Relaxed structures from a DFT study of O on C's site next to a vacancy of Si in SiC (P63mc); 4H polytype, on the Si site with 4 C at 1.88 to 1.89 Å and the C site with 4 Si at 1.88 to 1.90 Å

They can include metastable forms, forms that only their symmetry keeps from distorting, and reference structures, such as a clean host or a free molecule. Many lattices were held, and may come from another functional. Learned potentials proposed many of the starting structures, and made any amorphous part.

A supercell with the defect (79 C, 1 O and 79 Si atoms, charge -2), relaxed in r2SCAN:
159
Lattice="-6.1558 10.6622 0 7.6948 -2.6655 -10.0772 -12.3116 -5.3311 0" pbc="T T T"
Si -6.149 -0.01 -10.07
Si -3.075 0.001 -10.076
Si 6.143 0.002 -10.076
C -6.162 -5.333 -8.184
C -3.08 -5.331 -8.191
C -7.696 -2.665 -8.189
C -4.616 -2.666 -8.188
C -1.538 -2.662 -8.192
C 1.54 -2.662 -8.188
C 4.619 -2.665 -8.186
C -9.227 0.001 -8.189
C -6.154 -0.001 -8.185
C -3.08 0.008 -8.188
C -0.002 0.002 -8.19
C 3.075 0.005 -8.184
C -10.765 2.671 -8.193
C -7.67 2.679 -8.224
C -4.64 2.682 -8.221
C -1.545 2.673 -8.194
C 1.537 2.668 -8.189
C -3.075 5.334 -8.188
C 0.008 5.332 -8.187
C -6.155 5.33 -8.042
Si -4.607 -6.208 -7.563
Si -6.153 -3.555 -7.558
Si -3.062 -3.559 -7.567
Si 0 -3.598 -7.587
Si -7.692 -0.894 -7.551
Si -4.612 -0.892 -7.557
Si -1.539 -0.901 -7.565
Si 1.536 -0.901 -7.565
Si 4.613 -0.891 -7.56
Si -9.223 1.787 -7.572
Si -6.155 1.784 -7.562
Si -3.088 1.786 -7.57
Si -0.007 1.776 -7.564
Si 3.077 1.776 -7.556
Si 1.54 4.445 -7.555
Si -7.652 4.485 -7.581
Si -4.66 4.486 -7.579
Si -1.549 4.455 -7.563
Si -3.091 7.105 -7.566
Si 0.002 7.11 -7.562
C -7.698 -6.222 -5.659
C -9.232 -3.553 -5.66
C -6.158 -3.555 -5.661
C -3.074 -3.555 -5.666
C -10.768 -0.89 -5.664
C -7.693 -0.897 -5.657
C -4.619 -0.889 -5.665
C -1.543 -0.884 -5.663
C 1.54 -0.882 -5.658
C -12.309 1.775 -5.663
C -9.229 1.778 -5.679
C -6.158 1.783 -5.672
C -3.085 1.779 -5.672
C -0.005 1.778 -5.671
C -10.781 4.443 -5.66
C -7.722 4.428 -5.654
C -4.592 4.428 -5.652
C -1.532 4.444 -5.663
C -6.156 7.135 -5.652
C -3.08 7.107 -5.66
Si -6.157 5.332 -5.09
Si -6.159 -5.33 -5.042
Si -7.693 -2.672 -5.011
Si -4.609 -2.669 -5.038
Si -1.532 -2.664 -5.038
Si -12.306 -0.004 -5.035
Si -9.228 0.001 -5.035
Si -6.156 0.005 -5.033
Si -3.081 0 -5.038
Si -0.005 0.001 -5.042
Si 3.077 0.002 -5.042
Si -10.768 2.665 -5.043
Si -7.698 2.674 -5.035
Si -4.615 2.673 -5.034
Si -1.543 2.667 -5.042
Si 1.536 2.663 -5.037
Si -9.231 5.328 -5.038
Si -3.079 5.324 -5.038
Si -4.625 7.997 -5.041
Si -1.542 7.989 -5.042
C -10.777 -2.676 -3.168
C -4.615 -2.673 -3.167
C -9.225 0.002 -3.168
C -6.162 0.002 -3.166
C -10.769 2.662 -3.153
C -1.543 2.663 -3.153
C -6.156 5.33 -3.166
C -9.227 -5.335 -3.134
C -7.695 -2.681 -3.111
C -12.305 -0.006 -3.146
C -3.084 -0.003 -3.147
C 0 -0.002 -3.15
C -13.846 2.659 -3.149
C -7.695 2.662 -3.148
C -4.621 2.658 -3.145
C -12.318 5.329 -3.135
C -9.239 5.333 -3.145
C -3.073 5.331 -3.145
C -7.697 7.999 -3.145
C -4.611 7.996 -3.146
Si -7.694 -4.445 -2.553
Si -10.774 -4.432 -2.527
Si -12.304 -1.787 -2.505
Si -9.248 -1.77 -2.457
Si -6.139 -1.769 -2.456
Si -3.088 -1.784 -2.503
Si -13.844 0.879 -2.515
Si -10.757 0.876 -2.504
Si -7.692 0.877 -2.514
Si -4.63 0.878 -2.501
Si -1.544 0.886 -2.518
Si -15.387 3.54 -2.519
Si -12.305 3.543 -2.52
Si -3.083 3.55 -2.517
Si -9.229 3.553 -2.519
Si -6.158 3.555 -2.524
Si -10.77 6.235 -2.526
Si -7.692 6.22 -2.527
Si -4.62 6.213 -2.527
Si -6.156 8.882 -2.519
C -9.383 -1.695 -0.69
C -6.002 -1.693 -0.69
O -13.854 5.918 -0.748
C -10.735 -4.436 -0.636
C -12.347 -1.792 -0.615
C -13.848 0.889 -0.621
C -10.778 0.919 -0.617
C -7.693 0.891 -0.627
C -4.608 0.918 -0.611
C -1.53 0.888 -0.623
C -15.38 3.549 -0.622
C -12.315 3.563 -0.624
C -9.236 3.562 -0.623
C -6.161 3.56 -0.625
C -3.088 3.563 -0.622
C -10.807 6.231 -0.634
C -7.7 6.223 -0.626
C -4.619 6.219 -0.626
C -9.197 8.874 -0.613
C -6.135 8.887 -0.622
Si -12.296 -5.325 -0.004
Si -10.729 -2.623 -0.013
Si -9.225 -0.052 -0.019
Si -12.299 -0.009 -0.005
Si -6.158 -0.05 -0.018
Si -3.084 -0.005 -0.005
Si -7.697 2.652 -0.006
Si -4.62 2.671 0
Si -15.408 5.309 -0.007
Si -12.292 5.316 -0.004
Si -9.248 5.338 -0.005
Si -6.163 5.329 -0.003
Si -3.077 5.331 -0.002
Si -10.813 8.042 -0.011
Si -7.683 8.002 0
Si -4.613 7.99 0
